Relaxed structures from a DFT study of these cases:
- MoCl5 adsorbed on a full inhibitor layer of 1-octanethiol (bound by OctSH + OH* → C8H17S* + H2O; 4.5 per nm²) on amorphous Al2O3 with 7.2 OH per nm²
- the reaction [C8H17S]* + MoCl5 → Cl* + [C8H17S]MoCl4 at a full inhibitor layer of 1-octanethiol (bound by OctSH + OH* → C8H17S* + H2O; 4.5 per nm²) on amorphous Al2O3 with 7.2 OH per nm²
- the reaction O-H* + MoCl5 → O-MoCl4* + HCl at a full inhibitor layer of 1-octanethiol (bound by OctSH + OH* → C8H17S* + H2O; 4.5 per nm²) on amorphous Al2O3 with 7.2 OH per nm²
- the reaction MoCl5 → MoCl4* + Cl* at a full inhibitor layer of 1-octanethiol (bound by OctSH + OH* → C8H17S* + H2O; 4.5 per nm²) on amorphous Al2O3 with 7.2 OH per nm²
- MoCl5 adsorbed on a full inhibitor layer of 1-octanethiol (bound by OctSH + OH* → C8H17S* + H2O; 4.5 per nm²), less one molecule per cell, on amorphous Al2O3 with 7.2 OH per nm²
- the reaction [C8H17S]* + MoCl5 → Cl* + [C8H17S]MoCl4 at a full inhibitor layer of 1-octanethiol (bound by OctSH + OH* → C8H17S* + H2O; 4.5 per nm²), less one molecule per cell, on amorphous Al2O3 with 7.2 OH per nm²
- the reaction MoCl5 → MoCl4* + Cl* at a full inhibitor layer of 1-octanethiol (bound by OctSH + OH* → C8H17S* + H2O; 4.5 per nm²), less one molecule per cell, on amorphous Al2O3 with 7.2 OH per nm²
- the reaction O-H* + MoCl5 → O-MoCl4* + HCl at a full inhibitor layer of 1-octanethiol (bound by OctSH + OH* → C8H17S* + H2O; 4.5 per nm²), less one molecule per cell, on amorphous Al2O3 with 7.2 OH per nm²

They can include metastable forms and reference structures, such as a clean host or a free molecule. Learned potentials proposed many of the starting structures, and made any amorphous part.

A slab (Al36C32Cl5H78MoO57S4, net moment 1 μB), relaxed in r2SCAN+rVV10 with the first 52 atoms held:
213
Lattice="10.3634 0 0 -0.0736 10.699 0 0 0 35" pbc="T T F"
H 0.559 4.656 6
H 9.607 0.713 6.199
H 5.632 10.403 6.731
O 0.467 5.129 6.829
O 9.748 10.666 6.761
H 9.216 6.821 7.071
O 5.081 10.394 7.52
H 5.85 3.325 7.611
H 1.074 0.032 7.696
O 8.667 6.339 7.703
O 9.895 2.857 7.856
O 7.309 9.059 7.923
O 7.394 1.112 8.008
O 5.21 2.731 8.013
O 2.407 3.369 8.13
Al 9.449 4.684 8.081
Al 1.776 5.05 8.104
O 2.843 6.349 8.106
Al 8.641 10.293 8.097
O 1.708 0.529 8.281
Al 1.059 2.227 8.485
Al 5.694 1.061 8.626
O 7.882 4.029 8.639
O 9.609 8.793 8.656
Al 8.473 2.212 8.85
Al 5.698 9.097 8.78
Al 8.071 7.672 8.858
O 3.776 9.044 9.201
Al 3.864 3.176 9.336
O 0.419 4.942 9.326
O 9.387 0.712 9.424
Al 3.141 7.388 9.432
O 4.031 1.361 9.509
O 6.329 7.542 9.528
Al 2.936 10.63 9.5
O 5.972 10.427 9.972
Al 6.879 4.149 10.114
O 0.801 2.328 10.245
O 5.134 4.168 10.174
Al 10.305 8.272 10.16
O 1.593 7.613 10.329
O 9.011 7.104 10.36
O 7.605 2.534 10.503
O 2.728 4.054 10.619
Al 0.226 0.58 10.739
O 4.096 6.629 10.674
Al 0.954 4.024 10.781
O 1.936 10.629 10.955
O 7.274 5.504 11.122
Al 5.875 6.843 11.183
O 9.971 9.604 11.252
Al 4.009 4.947 11.604
Al 8.878 5.935 11.704
Al 5.898 10.104 11.655
O 10.06 4.581 11.909
Al 8.043 1.849 12.09
Al 2.013 7.245 12.053
O 9.731 1.266 12.212
O 6.423 8.466 12.231
O 6.881 0.59 12.572
O 2.503 5.634 12.589
O 5.23 6.002 12.625
O 4.435 10.533 12.633
O 0.369 7.484 12.708
Al 2.576 10.446 12.665
O 4.48 3.607 12.804
Al 10.144 9.158 12.907
O 2.789 8.55 12.986
O 7.638 3.163 13.148
O 2.369 1.454 13.354
O 8.673 6.01 13.476
O 0.938 10.263 13.531
Al 0.419 1.271 13.715
Al 6.047 3.435 13.76
Al 9.639 4.418 13.794
Al 3.572 2.561 13.883
Al 7.165 8.496 13.934
Al 5.617 0.35 14.012
O 8.91 8.634 14.004
O 0.154 2.938 14.183
Al 2.271 5.323 14.321
Al 5.199 6.195 14.335
Al 9.953 7.029 14.439
O 5.182 1.971 14.488
O 0.589 5.524 14.539
Al 2.785 8.206 14.74
O 6.819 10.065 14.812
O 6.031 4.751 14.9
O 3.501 6.561 14.886
O 6.503 7.209 14.893
O 2.807 3.758 14.974
O 9.536 0.909 15.077
O 1.078 8.019 15.285
O 8.692 4.18 15.368
Al 7.563 5.567 15.613
H 2.153 3.47 15.715
S 3.89 9.921 15.662
Al 8.224 0.027 15.827
Al 9.507 2.654 15.755
O 8.954 6.739 15.947
H 0.887 8.246 16.211
H 5.735 8.733 16.665
H 9.413 6.657 16.793
H 1.441 0.75 16.951
S 7.493 1.842 17.025
H 3.584 2.006 17.047
C 4.915 9.317 17.08
S 0.817 3.088 17.246
Cl 8.825 9.359 17.319
H 5.319 10.242 17.502
C 1.606 1.494 17.735
S 6.512 5.363 17.675
H 3.898 7.534 17.723
C 3.1 1.685 17.976
C 4.146 8.527 18.116
H 3.512 0.695 18.21
H 3.2 9.018 18.364
H 9.237 1.08 18.526
Cl 0.759 7.322 18.456
H 1.112 1.134 18.639
C 8.297 1.609 18.671
H 8.603 4.756 18.721
H 3.017 3.624 18.934
H 8.538 2.619 19.004
C 7.707 5.306 19.033
C 3.47 2.64 19.106
H 4.554 2.798 19.081
H 5.996 8.035 19.121
H 8.025 6.331 19.244
H 8.745 8.413 19.333
C 4.99 8.392 19.383
H 7.163 10.57 19.36
C 7.443 0.892 19.693
H 6.474 1.395 19.805
H 5.119 9.39 19.821
H 6.762 3.664 20.047
H 4.401 6.432 20.065
C 7.054 4.697 20.269
O 8.874 8.203 20.28
C 4.368 7.469 20.421
H 1.971 2.018 20.519
C 3.061 2.114 20.475
H 6.121 5.231 20.471
H 3.307 7.714 20.515
H 3.462 1.098 20.605
Cl 1.504 9.665 20.744
Mo 0.239 7.785 20.781
H 9.159 0.383 20.888
C 8.184 0.869 21.026
Cl 1.008 5.696 21.208
H 8.403 1.9 21.331
H 8.868 4.185 21.326
H 3.121 3.989 21.517
C 7.936 4.734 21.508
C 3.54 2.982 21.628
H 4.629 3.097 21.559
H 8.231 5.77 21.717
H 6.075 7.29 21.739
C 5.02 7.594 21.792
H 7.249 9.798 21.884
C 7.433 0.16 22.14
H 5.031 8.653 22.082
H 6.416 0.57 22.222
H 6.924 3.133 22.541
H 1.224 1.618 22.551
H 4.273 5.737 22.599
C 7.233 4.169 22.735
H 6.305 4.728 22.906
C 4.302 6.799 22.874
H 3.254 7.122 22.92
C 3.177 2.427 23.004
Cl 10.096 8.067 23.016
H 3.634 1.436 23.127
H 1.21 3.295 23.075
C 1.676 2.319 23.262
H 9.108 10.644 23.363
C 8.147 0.287 23.477
H 8.204 1.345 23.759
H 3.624 3.065 23.776
H 8.992 3.609 23.843
C 8.087 4.212 23.995
H 8.435 5.24 24.163
H 5.974 6.628 24.22
C 4.926 6.951 24.255
H 7.327 9.144 24.288
H 4.949 8.013 24.524
C 7.406 10.196 24.592
C 1.36 1.859 24.679
H 6.376 10.553 24.729
H 0.284 1.76 24.838
H 1.813 0.885 24.882
H 6.954 2.708 25.041
H 4.147 5.101 25.074
C 7.341 3.719 25.227
C 4.174 6.166 25.32
H 1.746 2.566 25.418
H 6.46 4.35 25.392
H 3.139 6.508 25.399
H 9.172 9.901 25.772
C 8.153 10.28 25.915
H 8.332 0.633 26.204
H 9.069 3.067 26.327
H 4.637 6.268 26.303
C 8.192 3.704 26.491
H 8.58 4.712 26.675
H 7.378 8.446 26.771
C 7.464 9.505 27.029
H 6.453 9.884 27.201
H 7.042 2.203 27.553
C 7.419 3.217 27.709
H 6.557 3.86 27.905
H 8.011 9.576 27.971
H 8.04 3.207 28.605

A slab (Al36C32Cl5H78MoO57S4, net moment 1 μB), relaxed in r2SCAN+rVV10 with the first 52 atoms held:
213
Lattice="10.3634 0 0 -0.0736 10.699 0 0 0 35" pbc="T T F"
H 0.559 4.656 6
H 9.607 0.713 6.199
H 5.632 10.403 6.731
O 0.467 5.129 6.829
O 9.748 10.666 6.761
H 9.216 6.821 7.071
O 5.081 10.394 7.52
H 5.85 3.325 7.611
H 1.074 0.032 7.696
O 8.667 6.339 7.703
O 9.895 2.857 7.856
O 7.309 9.059 7.923
O 7.394 1.112 8.008
O 5.21 2.731 8.013
O 2.407 3.369 8.13
Al 9.449 4.684 8.081
Al 1.776 5.05 8.104
O 2.843 6.349 8.106
Al 8.641 10.293 8.097
O 1.708 0.529 8.281
Al 1.059 2.227 8.485
Al 5.694 1.061 8.626
O 7.882 4.029 8.639
O 9.609 8.793 8.656
Al 8.473 2.212 8.85
Al 5.698 9.097 8.78
Al 8.071 7.672 8.858
O 3.776 9.044 9.201
Al 3.864 3.176 9.336
O 0.419 4.942 9.326
O 9.387 0.712 9.424
Al 3.141 7.388 9.432
O 4.031 1.361 9.509
O 6.329 7.542 9.528
Al 2.936 10.63 9.5
O 5.972 10.427 9.972
Al 6.879 4.149 10.114
O 0.801 2.328 10.245
O 5.134 4.168 10.174
Al 10.305 8.272 10.16
O 1.593 7.613 10.329
O 9.011 7.104 10.36
O 7.605 2.534 10.503
O 2.728 4.054 10.619
Al 0.226 0.58 10.739
O 4.096 6.629 10.674
Al 0.954 4.024 10.781
O 1.936 10.629 10.955
O 7.274 5.504 11.122
Al 5.875 6.843 11.183
O 9.971 9.604 11.252
Al 4.009 4.947 11.604
Al 8.888 5.921 11.686
Al 5.896 10.127 11.654
O 10.041 4.54 11.894
Al 8.054 1.868 12.089
Al 2 7.241 12.054
O 9.733 1.265 12.222
O 6.435 8.495 12.193
O 6.875 0.628 12.566
O 2.479 5.625 12.583
O 5.23 5.999 12.635
O 0.349 7.464 12.704
Al 2.582 10.437 12.666
O 4.443 10.549 12.65
O 4.504 3.614 12.801
Al 10.132 9.135 12.913
O 2.783 8.547 12.986
O 7.684 3.202 13.158
O 2.383 1.447 13.367
O 8.652 5.969 13.436
O 0.935 10.249 13.522
Al 0.441 1.257 13.712
Al 6.071 3.501 13.759
Al 9.543 4.351 13.774
Al 3.592 2.567 13.877
Al 7.116 8.543 13.913
Al 5.634 0.397 14.016
O 8.881 8.615 14.02
O 0.148 2.915 14.194
Al 2.212 5.324 14.315
Al 5.185 6.257 14.35
Al 9.865 6.962 14.429
O 5.217 2.021 14.502
O 0.52 5.48 14.547
Al 2.763 8.205 14.744
O 6.857 10.146 14.817
O 6.074 4.821 14.922
O 3.445 6.55 14.884
O 6.234 7.477 14.897
O 2.808 3.766 14.951
O 9.61 0.869 15.137
O 1.035 7.99 15.267
O 8.684 4.063 15.425
H 2.182 3.478 15.704
S 3.839 9.973 15.669
Al 8.268 0.008 15.848
Al 9.599 2.604 15.797
Al 7.546 5.301 15.909
O 8.805 6.628 15.935
H 0.841 8.236 16.183
H 8.585 7.387 16.492
H 5.736 8.868 16.638
H 1.537 0.833 17.129
C 4.879 9.376 17.075
S 7.599 1.736 17.17
H 3.653 2.157 17.255
S 0.856 3.168 17.271
Cl 8.919 9.256 17.325
H 3.997 7.484 17.562
H 5.201 10.3 17.564
S 6.414 5.317 17.828
C 1.656 1.629 17.868
C 4.132 8.468 18.026
C 3.13 1.861 18.171
H 3.14 8.875 18.233
Cl 1.019 6.913 18.385
H 3.556 0.893 18.463
H 9.358 0.902 18.624
H 1.125 1.324 18.771
C 8.416 1.424 18.794
H 2.888 3.833 18.989
H 8.502 4.761 18.953
H 5.908 7.949 19.132
H 8.661 2.419 19.173
C 3.393 2.9 19.26
H 4.464 3.129 19.266
C 7.55 5.21 19.255
C 4.89 8.305 19.341
H 8.667 8.531 19.449
H 7.256 10.364 19.403
H 7.761 6.22 19.612
C 7.558 0.666 19.789
H 4.179 6.334 19.842
H 4.984 9.285 19.827
H 6.592 1.167 19.913
Cl 1.319 9.724 19.869
H 6.719 3.387 20.035
O 8.973 8.026 20.237
C 4.213 7.332 20.295
C 6.884 4.417 20.371
H 3.163 7.641 20.423
Mo 0.375 7.711 20.449
H 3.894 0.528 20.544
H 5.887 4.833 20.552
H 1.914 2.141 20.661
C 2.962 2.47 20.663
H 9.272 0.12 20.977
C 8.287 0.579 21.127
C 3.844 1.369 21.245
Cl 0.65 5.546 21.152
H 4.867 1.759 21.33
H 2.994 3.346 21.319
H 8.492 1.598 21.478
H 8.662 3.969 21.511
H 5.905 6.976 21.58
C 7.676 4.424 21.671
C 4.854 7.282 21.672
H 7.368 9.465 21.936
H 7.874 5.46 21.977
H 4.87 8.296 22.094
C 7.474 10.518 22.223
H 6.528 0.214 22.329
H 4.163 5.323 22.259
H 2.396 0.404 22.52
H 6.761 2.658 22.495
C 3.398 0.844 22.606
C 4.118 6.355 22.631
H 3.055 6.62 22.637
Cl 0.848 8.311 22.615
C 6.951 3.697 22.794
H 4.061 0.022 22.905
H 5.962 4.149 22.935
H 9.243 10.308 23.426
H 2.636 2.656 23.496
C 8.207 10.643 23.556
C 3.403 1.902 23.704
H 4.364 2.429 23.682
H 8.338 1.007 23.811
H 7.182 7.973 23.788
H 8.676 3.213 23.984
C 7.703 3.705 24.116
H 5.695 6.103 24.076
C 4.645 6.418 24.056
H 7.93 4.739 24.402
H 4.64 7.463 24.386
H 8.798 8.132 24.448
C 7.745 8.367 24.642
H 3.836 4.52 24.723
C 7.582 9.882 24.72
H 6.514 10.131 24.795
H 6.586 2.036 24.89
C 3.831 5.571 25.023
H 2.789 5.9 25.044
H 2.223 0.782 25.138
C 3.177 1.313 25.089
C 6.927 3.021 25.234
H 3.965 0.598 25.341
H 6.016 3.595 25.444
H 8.038 10.232 25.653
H 3.17 2.086 25.86
H 7.388 6.587 25.85
C 7.296 7.673 25.921
H 4.224 5.63 26.04
H 6.252 7.902 26.149
H 8.625 2.261 26.303
C 7.724 2.848 26.519
H 7.898 8.004 26.771
H 8.075 3.827 26.864
H 6.578 1.18 27.292
C 6.917 2.168 27.616
H 6.029 2.753 27.865
H 7.5 2.039 28.529

A slab (Al36C32H78O57S4), relaxed in r2SCAN+rVV10 with the first 52 atoms held:
207
Lattice="10.3634 0 0 -0.0736 10.699 0 0 0 32.5" pbc="T T F"
H 0.559 4.656 6
H 9.607 0.713 6.199
H 5.632 10.403 6.731
O 0.467 5.129 6.829
O 9.748 10.666 6.761
H 9.216 6.821 7.071
O 5.081 10.394 7.52
H 5.85 3.325 7.611
H 1.074 0.032 7.696
O 8.667 6.339 7.703
O 9.895 2.857 7.856
O 7.309 9.059 7.923
O 7.394 1.112 8.008
O 5.21 2.731 8.013
O 2.407 3.369 8.13
Al 9.449 4.684 8.081
Al 1.776 5.05 8.104
O 2.843 6.349 8.106
Al 8.641 10.293 8.097
O 1.708 0.529 8.281
Al 1.059 2.227 8.485
Al 5.694 1.061 8.626
O 7.882 4.029 8.639
O 9.609 8.793 8.656
Al 8.473 2.212 8.85
Al 5.698 9.097 8.78
Al 8.071 7.672 8.858
O 3.776 9.044 9.201
Al 3.864 3.176 9.336
O 0.419 4.942 9.326
O 9.387 0.712 9.424
Al 3.141 7.388 9.432
O 4.031 1.361 9.509
O 6.329 7.542 9.528
Al 2.936 10.63 9.5
O 5.972 10.427 9.972
Al 6.879 4.149 10.114
O 0.801 2.328 10.245
O 5.134 4.168 10.174
Al 10.305 8.272 10.16
O 1.593 7.613 10.329
O 9.011 7.104 10.36
O 7.605 2.534 10.503
O 2.728 4.054 10.619
Al 0.226 0.58 10.739
O 4.096 6.629 10.674
Al 0.954 4.024 10.781
O 1.936 10.629 10.955
O 7.274 5.504 11.122
Al 5.875 6.843 11.183
O 9.971 9.604 11.252
Al 4.009 4.947 11.604
Al 8.884 5.931 11.691
Al 5.898 10.104 11.662
O 10.06 4.577 11.907
Al 2.014 7.241 12.046
Al 8.046 1.862 12.095
O 9.731 1.28 12.197
O 6.413 8.459 12.236
O 6.896 0.589 12.573
O 2.494 5.627 12.586
O 5.225 6.012 12.641
O 0.371 7.481 12.7
Al 2.577 10.454 12.674
O 4.448 10.535 12.665
O 4.483 3.618 12.812
Al 10.14 9.156 12.9
O 2.788 8.547 12.976
O 7.635 3.176 13.16
O 2.348 1.479 13.31
O 8.676 6.013 13.453
O 0.931 10.266 13.528
Al 0.415 1.288 13.696
Al 6.045 3.453 13.787
Al 9.604 4.425 13.799
Al 3.578 2.543 13.866
Al 7.141 8.472 13.948
Al 5.682 0.364 14.024
O 8.895 8.612 13.98
O 0.133 2.957 14.178
Al 2.251 5.3 14.309
Al 5.174 6.201 14.356
Al 9.926 7.028 14.418
O 5.189 1.974 14.482
O 0.578 5.542 14.568
Al 2.711 8.208 14.727
O 6.837 10.034 14.828
O 3.448 6.566 14.895
O 6.49 7.193 14.942
O 9.526 0.91 15.013
O 2.794 3.735 14.969
O 5.987 4.752 14.951
O 1.012 8.049 15.32
O 8.672 4.198 15.39
S 3.816 9.964 15.525
Al 9.448 2.625 15.724
H 2.154 3.385 15.68
Al 7.502 5.546 15.719
Al 8.278 10.581 15.828
H 0.615 8.756 15.861
O 8.935 6.784 15.963
H 9.429 6.408 16.703
H 8.789 8.488 16.754
O 9.045 9.417 16.828
S 7.492 1.699 16.954
S 0.804 2.814 17.226
H 0.702 5.233 17.22
C 4.022 9.871 17.346
H 5.099 9.892 17.53
H 2.337 0.358 17.685
H 3.646 8.898 17.665
H 3.839 1.261 17.759
H 5.02 6.518 17.759
S 7.078 5.267 17.93
C 3.371 0.311 18.039
C 0.514 4.467 17.98
H 6.383 7.585 18.118
H 9.823 4.528 18.262
C 5.931 6.618 18.363
C 8.032 1.701 18.717
H 8.767 2.503 18.796
H 2.456 4.765 18.849
H 8.541 0.76 18.928
H 6.081 2.519 19.117
C 1.416 4.679 19.188
H 0.979 6.791 19.397
C 3.375 0.145 19.554
H 3.565 7.28 19.6
C 6.859 1.968 19.655
H 4.765 8.551 19.743
H 1.371 3.79 19.823
C 5.568 6.573 19.84
H 2.774 9.918 19.816
H 4.404 0.024 19.915
H 1.714 1.464 19.897
H 6.416 1.019 19.982
H 3.282 2.233 20.041
C 1.019 5.893 20.027
H 5.24 5.561 20.106
H 9.222 5.696 20.052
C 4.467 7.578 20.149
C 2.731 1.315 20.28
H 6.466 6.777 20.435
H 7.627 3.777 20.47
H 8.701 8.129 20.634
C 10.057 5.694 20.763
H 1.807 6.076 20.768
H 0.046 8.499 20.765
C 7.29 2.807 20.852
H 10.069 4.696 21.219
H 8.154 2.348 21.349
H 5.265 3.343 21.336
C 9.545 8.142 21.338
H 7.996 10.469 21.325
H 9.765 0.256 21.382
C 4.128 7.764 21.624
H 3.169 8.292 21.702
C 2.694 1.12 21.789
H 5.438 9.457 21.823
C 6.176 3.029 21.864
C 9.792 6.729 21.851
H 2.12 0.213 22.016
C 8.88 10.511 21.967
H 3.975 6.786 22.101
H 3.713 0.937 22.157
H 1.061 2.456 22.219
H 2.642 3.219 22.219
H 5.927 2.08 22.36
H 6.753 5.024 22.393
H 8.917 6.415 22.434
C 5.174 8.558 22.399
C 2.105 2.314 22.53
H 6.101 7.978 22.494
C 9.251 9.124 22.465
H 0.272 6.74 22.554
H 8.729 0.491 22.793
C 6.535 4.078 22.907
H 8.434 8.727 23.079
H 10.124 9.186 23.127
H 7.465 3.788 23.413
H 4.506 4.565 23.428
H 3.768 9.574 23.657
C 4.687 8.985 23.777
C 5.444 4.308 23.941
H 6.017 10.663 23.949
C 2.17 2.192 24.051
H 1.685 0.078 24.269
H 0.285 1.148 24.302
H 3.216 2.058 24.349
H 5.991 6.333 24.402
H 4.405 8.101 24.361
H 1.845 3.136 24.5
H 5.246 3.372 24.478
C 1.329 1.052 24.612
C 5.703 9.806 24.558
H 6.606 9.206 24.724
C 5.782 5.403 24.944
H 6.711 5.14 25.464
H 3.741 5.919 25.462
H 4.344 0.221 25.742
H 1.354 1.041 25.704
C 5.155 10.295 25.892
C 4.672 5.635 25.96
H 5.965 0.185 26.443
H 4.471 4.726 26.533
H 4.858 9.454 26.523
H 4.927 6.426 26.666

A slab (Al36C32Cl4H77MoO57S4, net moment 1 μB), relaxed in r2SCAN+rVV10 with the first 52 atoms held:
211
Lattice="10.3634 0 0 -0.0736 10.699 0 0 0 35" pbc="T T F"
H 0.559 4.656 6
H 9.607 0.713 6.199
H 5.632 10.403 6.731
O 0.467 5.129 6.829
O 9.748 10.666 6.761
H 9.216 6.821 7.071
O 5.081 10.394 7.52
H 5.85 3.325 7.611
H 1.074 0.032 7.696
O 8.667 6.339 7.703
O 9.895 2.857 7.856
O 7.309 9.059 7.923
O 7.394 1.112 8.008
O 5.21 2.731 8.013
O 2.407 3.369 8.13
Al 9.449 4.684 8.081
Al 1.776 5.05 8.104
O 2.843 6.349 8.106
Al 8.641 10.293 8.097
O 1.708 0.529 8.281
Al 1.059 2.227 8.485
Al 5.694 1.061 8.626
O 7.882 4.029 8.639
O 9.609 8.793 8.656
Al 8.473 2.212 8.85
Al 5.698 9.097 8.78
Al 8.071 7.672 8.858
O 3.776 9.044 9.201
Al 3.864 3.176 9.336
O 0.419 4.942 9.326
O 9.387 0.712 9.424
Al 3.141 7.388 9.432
O 4.031 1.361 9.509
O 6.329 7.542 9.528
Al 2.936 10.63 9.5
O 5.972 10.427 9.972
Al 6.879 4.149 10.114
O 0.801 2.328 10.245
O 5.134 4.168 10.174
Al 10.305 8.272 10.16
O 1.593 7.613 10.329
O 9.011 7.104 10.36
O 7.605 2.534 10.503
O 2.728 4.054 10.619
Al 0.226 0.58 10.739
O 4.096 6.629 10.674
Al 0.954 4.024 10.781
O 1.936 10.629 10.955
O 7.274 5.504 11.122
Al 5.875 6.843 11.183
O 9.971 9.604 11.252
Al 4.009 4.947 11.604
Al 8.89 5.963 11.734
Al 5.883 10.115 11.657
O 10.05 4.576 11.92
Al 1.984 7.228 12.041
Al 8.041 1.843 12.089
O 9.723 1.26 12.207
O 6.415 8.47 12.222
O 6.879 0.586 12.582
O 2.502 5.635 12.601
O 5.234 6.003 12.627
O 0.275 7.398 12.608
Al 2.571 10.429 12.661
O 4.435 10.532 12.654
O 4.486 3.602 12.791
O 2.776 8.537 12.931
Al 10.147 9.111 12.901
O 7.647 3.153 13.167
O 2.346 1.452 13.325
O 8.628 5.953 13.548
O 0.933 10.233 13.502
Al 0.407 1.212 13.71
Al 6.04 3.424 13.755
Al 9.651 4.356 13.782
Al 3.563 2.545 13.85
Al 7.156 8.518 13.903
Al 5.63 0.351 14.035
O 8.902 8.619 14.01
O 0.111 2.863 14.192
Al 2.275 5.355 14.339
Al 5.188 6.209 14.332
O 5.176 1.977 14.483
O 0.574 5.43 14.533
Al 10.092 7.03 14.465
Al 2.685 8.201 14.709
O 6.817 10.046 14.829
O 6.05 4.761 14.883
O 3.526 6.567 14.905
O 6.543 7.197 14.867
O 2.81 3.755 14.951
O 9.526 0.814 15.086
O 1.087 7.903 15.171
Al 7.646 5.631 15.293
O 8.714 4.174 15.397
S 3.817 9.972 15.518
H 2.164 3.377 15.638
Al 9.455 2.583 15.725
Al 8.223 10.529 15.86
O 8.992 6.795 15.951
H 8.644 8.279 16.553
H 9.482 6.368 16.664
S 7.515 1.732 16.98
O 8.473 9.165 16.976
S 0.893 2.69 17.153
C 4.16 9.667 17.298
H 0.926 5.107 17.411
H 5.207 9.37 17.378
H 3.535 8.815 17.58
S 7.06 5.236 17.673
H 2.985 0.643 17.792
H 4.971 6.347 17.865
H 4.691 0.928 18.056
C 0.85 4.253 18.095
Cl 0.517 10.289 18.094
C 3.901 0.176 18.159
H 6.308 7.407 18.286
C 5.91 6.398 18.432
H 8.614 3.02 18.648
H 10.248 4.32 18.6
H 2.936 4.399 18.573
C 8.034 2.098 18.713
Mo 9.207 9.112 19.014
H 8.707 1.321 19.078
C 1.99 4.256 19.109
Cl 9.226 6.869 19.071
H 6.188 3.062 19.182
C 6.842 2.301 19.623
H 2.046 3.267 19.567
Cl 7.12 9.764 19.586
C 3.632 10.482 19.622
H 6.252 1.386 19.686
H 2.961 9.615 19.673
H 1.637 6.286 19.782
C 5.71 6.061 19.903
H 2.129 1.163 20.043
H 5.213 5.087 19.976
H 4.58 10.156 20.063
C 1.829 5.295 20.214
H 3.928 7.236 20.255
H 3.732 1.801 20.381
H 6.694 5.935 20.369
C 3.108 0.901 20.462
H 5.427 8.066 20.625
H 10.143 4.799 20.723
C 4.924 7.098 20.691
H 2.778 5.378 20.752
C 7.273 2.733 21.02
H 7.76 3.716 20.965
C 0.741 4.956 21.227
Cl 9.994 9.454 21.158
H 8.028 2.036 21.406
H 5.299 3.409 21.556
H 0.991 4.003 21.705
H 0.472 7.012 21.753
C 2.94 0.523 21.926
C 6.098 2.79 21.987
H 2.284 10.297 21.988
H 5.674 1.783 22.09
H 4.329 5.71 22.228
C 4.8 6.699 22.156
H 1.298 1.858 22.289
C 0.577 6.053 22.27
H 3.921 0.298 22.364
H 8.833 5.804 22.592
H 5.806 6.58 22.58
H 3.014 7.828 22.557
C 2.269 1.618 22.744
H 2.876 2.53 22.676
H 1.499 6.131 22.858
C 4.009 7.689 22.997
H 4.494 8.672 22.96
C 9.745 5.872 23.2
H 6.851 4.352 23.256
C 6.461 3.332 23.361
H 9.845 3.735 23.538
H 7.28 2.737 23.783
H 9.636 6.774 23.813
H 0.931 10.072 23.834
H 4.454 3.904 23.887
H 10.309 0.754 24.096
C 9.831 4.66 24.127
C 2.052 1.245 24.21
C 5.284 3.335 24.326
C 0.883 0.289 24.414
H 4.912 2.31 24.448
C 3.872 7.242 24.446
H 1.613 4.58 24.494
H 3.491 6.212 24.474
H 2.972 0.798 24.603
H 8.919 4.616 24.73
H 1.883 2.152 24.797
H 1.946 8.094 24.847
H 4.866 7.206 24.91
C 0.68 4.703 25.049
H 3.282 9.174 25.179
C 2.955 8.132 25.273
H 0.778 0.004 25.463
H 5.954 4.953 25.567
H 0.733 5.66 25.576
C 5.614 3.919 25.693
H 0.64 3.91 25.799
H 6.457 3.371 26.128
H 3.575 4.425 26.229
C 4.426 3.878 26.644
C 2.912 7.736 26.742
H 4.099 2.849 26.817
H 2.569 6.705 26.86
H 3.905 7.803 27.193
H 2.241 8.379 27.314
H 4.664 4.321 27.613
